Relaxed structures: Pm-3m YAg(100) on Fm-3m TaN(100)

4 cells of YAg(100) on 5 of TaN(100), with [001] along [01-3]; the film is strained by −3.9% and −3.9% in the plane and +4.7% along its normal. The learned potential PET-MAD placed the film on the substrate, for up to three pairs of terminations. DFT then relaxed up to 6 Å on each side of the interface, with the rest of the substrate held and the rest of the film rigid, and the same atoms of each slab alone.

The strained slab of Pm-3m YAg(100) alone (16 Ag and 16 Y atoms), relaxed in r2SCAN+rVV10:
32
Lattice="3.1032 6.2063 0 -6.2063 3.1032 0 0 0 26.88" pbc="T T F"
Y -2.547 2.272 6.979
Y -5.653 3.82 6.98
Y -0.997 5.375 6.972
Y -4.1 6.922 6.98
Ag -0.221 3.051 8.73
Ag -3.322 4.596 8.73
Ag 1.325 6.147 8.729
Ag -1.77 7.699 8.729
Y -2.548 2.268 10.62
Y -5.652 3.821 10.616
Y -0.999 5.373 10.619
Y -4.101 6.925 10.619
Ag -0.222 3.045 12.499
Ag -3.325 4.597 12.499
Ag 1.329 6.148 12.499
Ag -1.774 7.7 12.499
Y -2.55 2.269 14.389
Y -5.653 3.821 14.389
Y -0.998 5.373 14.389
Y -4.101 6.924 14.389
Ag -0.221 3.048 16.252
Ag -3.324 4.6 16.252
Ag 1.331 6.152 16.252
Ag -1.772 7.703 16.252
Y -2.549 2.268 18.149
Y -5.652 3.82 18.149
Y -0.997 5.371 18.149
Y -4.1 6.923 18.149
Ag -0.221 3.048 19.979
Ag -3.324 4.599 19.979
Ag 1.331 6.151 19.979
Ag -1.773 7.702 19.979

The interface (16 Ag, 30 N, 30 Ta and 16 Y atoms), relaxed in r2SCAN+rVV10:
92
Lattice="3.1032 6.2063 0 -6.2063 3.1032 0 0 0 40.32" pbc="T T F"
N -3.381 3.003 6.828
N -0.277 3.003 6.828
N -3.381 6.106 6.828
N -0.277 6.106 6.828
N 2.826 6.106 6.828
Ta -1.831 1.448 7.189
Ta -4.934 4.551 7.189
Ta -1.831 4.551 7.189
Ta 1.272 4.551 7.189
Ta -1.831 7.654 7.189
Ta -3.341 3.025 9.115
Ta -0.238 3.025 9.115
Ta -3.341 6.128 9.115
Ta -0.238 6.128 9.115
Ta 2.865 6.128 9.115
N -1.789 1.476 9.366
N -4.892 4.58 9.366
N -1.789 4.58 9.366
N 1.314 4.58 9.366
N -1.789 7.683 9.366
N -3.404 3.011 11.369
N -0.301 3.011 11.369
N -3.404 6.114 11.369
N -0.301 6.114 11.369
N 2.802 6.114 11.369
Ta -1.844 1.462 11.581
Ta -4.947 4.565 11.581
Ta -1.844 4.565 11.581
Ta 1.259 4.565 11.581
Ta -1.844 7.668 11.581
Ta 0.048 6.28 13.538
Ta 0.027 0.077 13.562
Ta -3.088 3.195 13.564
Ta 0.028 3.165 13.572
Ta -3.09 6.284 13.571
N -1.557 1.634 13.868
N -1.544 4.721 13.894
N 1.553 4.724 13.928
N -1.529 7.815 13.854
N -4.657 4.708 13.967
N -0.108 3.098 15.846
N 3.029 6.202 15.84
N -0.097 6.294 15.831
N -3.113 3.102 15.928
N -3.136 6.249 15.905
Ta -1.692 7.84 16.04
Ta -1.574 1.453 16.068
Ta -1.537 4.709 16.087
Ta 1.395 4.655 16.11
Ta -4.7 4.697 16.166
Ta -0.016 6.095 18.099
N -1.536 7.739 18.128
N -1.651 1.617 18.176
Ta 0.032 2.955 18.242
Ta -6.089 3.23 18.181
Ta -3.225 3.324 18.173
Ta -3.317 6.189 18.188
N -1.583 4.647 18.272
N 1.59 4.712 18.329
N -4.692 4.678 18.989
Ag -0.732 8.075 20.618
Ag 0.471 4.301 20.737
Ag -2.01 5.611 20.695
Ag 1.765 6.814 20.655
Y -4.765 4.649 21.379
Y -1.674 3.087 22.369
Y -3.212 7.784 22.371
Y -0.121 6.225 22.939
Ag -0.569 0.904 24.112
Ag -4.108 2.657 24.125
Ag 0.777 3.572 24.073
Ag -2.771 5.322 24.069
Y -1.659 3.13 26.115
Y -4.762 4.682 26.115
Y -0.108 6.233 26.115
Y -3.211 7.785 26.115
Ag -0.883 0.802 28.005
Ag -3.987 2.354 28.005
Ag 0.668 3.906 28.005
Ag -2.435 5.457 28.005
Y -1.658 3.129 29.881
Y -4.761 4.68 29.881
Y -0.107 6.232 29.881
Y -3.21 7.784 29.881
Ag -0.882 0.806 31.797
Ag -3.985 2.357 31.797
Ag 0.669 3.909 31.797
Ag -2.434 5.46 31.797
Y -1.656 3.133 33.584
Y -4.759 4.685 33.584
Y -0.105 6.236 33.584
Y -3.208 7.788 33.584

The strained slab of Pm-3m YAg(100) alone (16 Ag and 16 Y atoms), relaxed in r2SCAN+rVV10:
32
Lattice="3.1032 6.2063 0 -6.2063 3.1032 0 0 0 26.88" pbc="T T F"
Ag -1.245 0.645 6.887
Ag -4.03 2.036 6.887
Ag 0.464 4.065 6.886
Ag -2.32 5.459 6.886
Y -4.886 4.602 8.56
Y -1.783 3.051 8.736
Y -3.335 7.705 8.737
Y -0.232 6.154 8.927
Ag -0.891 0.762 10.62
Ag -4.15 2.39 10.619
Ag 0.582 3.708 10.62
Ag -2.676 5.338 10.62
Y -1.784 3.048 12.502
Y -4.887 4.599 12.502
Y -0.232 6.151 12.502
Y -3.335 7.702 12.502
Ag -1.008 0.72 14.392
Ag -4.111 2.272 14.392
Ag 0.544 3.824 14.392
Ag -2.56 5.375 14.392
Y -1.783 3.047 16.268
Y -4.886 4.598 16.268
Y -0.231 6.15 16.268
Y -3.335 7.701 16.268
Ag -1.007 0.723 18.185
Ag -4.11 2.275 18.185
Ag 0.545 3.827 18.185
Ag -2.558 5.378 18.185
Y -1.781 3.051 19.971
Y -4.884 4.603 19.971
Y -0.229 6.154 19.971
Y -3.332 7.706 19.971
